Relaxed structures from a DFT study of the gas-phase protolysis Ni(tmeda)Cl2 + HCOOH → Ni(tmeda)(HCOO)Cl + HCl; tmeda: tetramethylethylenediamine

They can include metastable forms and fragments. Learned potentials proposed many of the starting structures.

A free molecule (7 C, 1 Cl, 17 H, 2 N, 1 Ni and 2 O atoms, triplet), relaxed in ωB97X-D3(BJ):
30
pbc="F F F"
Ni 0.041 0.462 1.24
C 2.656 0.304 -0.054
H 2.919 1.21 0.508
H 2.779 -0.557 0.615
H 3.319 0.207 -0.933
N 1.246 0.401 -0.472
C 1.069 1.584 -1.329
H 1.679 1.491 -2.246
H 1.387 2.474 -0.772
H 0.014 1.71 -1.599
C 0.804 -0.83 -1.157
H 1.167 -0.85 -2.201
H 1.257 -1.682 -0.632
C -0.713 -0.945 -1.118
H -1.046 -1.83 -1.692
H -1.167 -0.061 -1.588
N -1.195 -1.012 0.275
C -1.031 -2.368 0.825
H 0.02 -2.673 0.791
H -1.653 -3.087 0.26
H -1.325 -2.368 1.881
C -2.611 -0.621 0.356
H -2.932 -0.655 1.407
H -2.734 0.406 -0.008
H -3.245 -1.311 -0.231
Cl 1.025 -0.828 2.762
O 0.654 2.53 1.787
C -0.432 2.887 1.284
H -0.726 3.958 1.302
O -1.225 2.056 0.735

The reactants' complex (7 C, 2 Cl, 18 H, 2 N, 1 Ni and 2 O atoms, triplet), relaxed in ωB97X-D3(BJ):
32
pbc="F F F"
Ni -0.297 0.867 0.392
C -2.211 -1.094 -0.996
H -1.559 -0.905 -1.855
H -2.638 -2.112 -1.068
H -3.018 -0.353 -1.039
N -1.481 -0.935 0.273
C -2.442 -1.064 1.382
H -1.915 -0.966 2.337
H -2.966 -2.036 1.328
H -3.18 -0.253 1.31
C -0.411 -1.941 0.404
H -0.806 -2.961 0.236
H -0.036 -1.884 1.436
C 0.714 -1.647 -0.577
H 0.336 -1.689 -1.607
H 1.506 -2.412 -0.493
N 1.273 -0.297 -0.344
C 1.801 0.273 -1.595
H 2.22 1.264 -1.384
H 0.984 0.393 -2.319
H 2.589 -0.375 -2.019
C 2.345 -0.352 0.67
H 2.657 0.67 0.917
H 1.964 -0.812 1.589
H 3.204 -0.93 0.283
Cl -1.365 1.943 -1.343
Cl -0.093 0.813 2.635
O 1.185 2.577 0.466
C 0.916 3.767 0.488
H 1.608 4.509 0.928
O -0.17 4.322 0.013
H -0.714 3.618 -0.449

A free molecule (7 C, 1 Cl, 17 H, 2 N, 1 Ni and 2 O atoms, triplet), relaxed in ωB97X-V:
30
pbc="F F F"
Ni 0.035 0.481 1.239
C 2.657 0.31 -0.055
H 2.928 1.221 0.499
H 2.779 -0.547 0.62
H 3.316 0.203 -0.938
N 1.244 0.411 -0.47
C 1.077 1.589 -1.338
H 1.697 1.488 -2.25
H 1.394 2.485 -0.787
H 0.024 1.717 -1.622
C 0.802 -0.822 -1.155
H 1.164 -0.841 -2.202
H 1.259 -1.676 -0.632
C -0.716 -0.939 -1.113
H -1.05 -1.827 -1.685
H -1.174 -0.055 -1.585
N -1.194 -1.005 0.283
C -1.031 -2.364 0.829
H 0.021 -2.672 0.796
H -1.653 -3.081 0.258
H -1.329 -2.37 1.886
C -2.616 -0.624 0.36
H -2.94 -0.659 1.411
H -2.747 0.403 -0.007
H -3.243 -1.321 -0.229
Cl 1.009 -0.806 2.778
O 0.646 2.473 1.794
C -0.43 2.857 1.283
H -0.707 3.932 1.314
O -1.221 2.039 0.717
